Relaxed structures: P42/mnm IrO2(100) on Pm-3m PrHg(110)

3 cells of IrO2(100) on 2 of PrHg(110), with [01-1] along [1-10]; the film is strained by −1.1% and −1.2% in the plane and +1.6% along its normal. The learned potential PET-MAD placed the film on the substrate, for up to three pairs of terminations. DFT then relaxed up to 6 Å on each side of the interface, with the rest of the substrate held and the rest of the film rigid, and the same atoms of each slab alone.

The interface (10 Hg, 18 Ir, 36 O and 10 Pr atoms), relaxed in r2SCAN+rVV10:
74
Lattice="0 5.4096 0 -7.6502 0 0 0 0 40.32" pbc="T T F"
Pr -3.828 5.393 7.055
Pr -0.003 5.393 7.055
Hg -5.741 2.689 7.245
Hg -1.915 2.689 7.245
Hg -5.73 0.001 9.73
Hg -1.905 0.001 9.73
Pr -7.648 2.701 9.97
Pr -3.823 2.701 9.97
Pr -3.825 0 12.685
Pr 0 0 12.685
Hg -5.738 2.705 12.685
Hg -1.913 2.705 12.685
Hg -5.73 0.019 15.222
Pr -0.121 2.682 15.274
Hg -2.179 0.048 15.589
Pr -4.02 2.729 15.612
Hg -1.769 2.935 17.855
Pr -7.47 5.232 18.029
Hg -6.111 2.409 18.427
Pr -3.482 0.514 18.89
O -5.842 4.598 19.534
O -1.116 0.661 19.759
O -3.627 2.569 19.831
Ir -6.834 0.649 20.624
Ir -1.772 2.387 20.642
Ir -4.284 4.203 20.757
O -5.067 0.455 21.503
O -0.013 2.2 21.515
O -2.519 3.975 21.569
O -0.003 4.852 22.149
O -2.575 1.254 22.161
O -5.181 3 22.173
Ir -4.372 1.425 23.015
Ir -6.929 3.217 22.996
Ir -1.798 5.035 22.993
O -6.157 1.599 23.869
O -1.05 3.421 23.866
O -3.594 5.206 23.853
O -1.052 0.707 24.423
O -3.607 2.498 24.442
O -6.157 4.299 24.42
Ir -6.927 0.507 25.283
Ir -1.825 2.316 25.284
Ir -4.373 4.117 25.28
O -5.151 0.312 26.148
O -0.051 2.116 26.148
O -2.601 3.919 26.148
O -2.601 1.216 26.697
O -5.152 3.019 26.697
O -0.051 4.823 26.697
Ir -4.377 1.415 27.558
Ir -6.927 3.218 27.558
Ir -1.827 5.021 27.558
O -6.155 1.605 28.425
O -1.055 3.408 28.425
O -3.605 5.211 28.425
O -1.057 0.703 28.983
O -3.607 2.506 28.983
O -6.157 4.309 28.983
Ir -6.923 0.522 29.848
Ir -1.823 2.325 29.848
Ir -4.373 4.128 29.848
O -5.123 0.363 30.68
O -0.022 2.167 30.68
O -2.572 3.97 30.68
O -2.589 1.246 31.272
O -5.139 3.049 31.272
O -0.039 4.852 31.272
Ir -4.4 1.391 32.133
Ir -6.95 3.194 32.133
Ir -1.849 4.997 32.133
O -3.432 0.055 33.149
O -5.982 1.858 33.149
O -0.882 3.661 33.149

The strained slab of P42/mnm IrO2(100) alone (18 Ir and 36 O atoms), relaxed in r2SCAN+rVV10:
54
Lattice="0 5.4096 0 -7.6502 0 0 0 0 26.88" pbc="T T F"
O -0.967 0.806 6.827
O -3.517 2.609 6.827
O -6.067 4.412 6.827
Ir -6.935 0.479 7.738
Ir -1.835 2.282 7.738
Ir -4.385 4.085 7.738
O -5.103 0.364 8.548
O -0.003 2.167 8.548
O -2.553 3.97 8.548
O -2.537 1.283 9.241
O -5.087 3.086 9.241
O -7.637 4.889 9.241
Ir -4.367 1.401 10.014
Ir -6.917 3.205 10.014
Ir -1.816 5.008 10.014
O -6.156 1.579 10.868
O -1.056 3.382 10.867
O -3.605 5.185 10.867
O -1.051 0.683 11.458
O -3.601 2.486 11.458
O -6.151 4.29 11.458
Ir -6.919 0.497 12.305
Ir -1.819 2.301 12.305
Ir -4.369 4.104 12.305
O -5.143 0.303 13.167
O -0.043 2.106 13.167
O -2.593 3.909 13.167
O -2.593 1.207 13.715
O -5.144 3.01 13.715
O -0.043 4.813 13.715
Ir -4.369 1.405 14.577
Ir -6.919 3.208 14.577
Ir -1.819 5.011 14.577
O -6.147 1.595 15.443
O -1.047 3.399 15.443
O -3.597 5.202 15.443
O -1.049 0.693 16.002
O -3.599 2.496 16.002
O -6.149 4.3 16.002
Ir -6.915 0.512 16.867
Ir -1.815 2.315 16.867
Ir -4.365 4.118 16.867
O -5.115 0.354 17.698
O -0.015 2.157 17.698
O -2.565 3.96 17.698
O -2.581 1.236 18.291
O -5.131 3.039 18.291
O -0.031 4.843 18.291
Ir -4.392 1.381 19.151
Ir -6.942 3.184 19.151
Ir -1.842 4.987 19.151
O -3.424 0.045 20.168
O -5.974 1.849 20.168
O -0.874 3.652 20.168
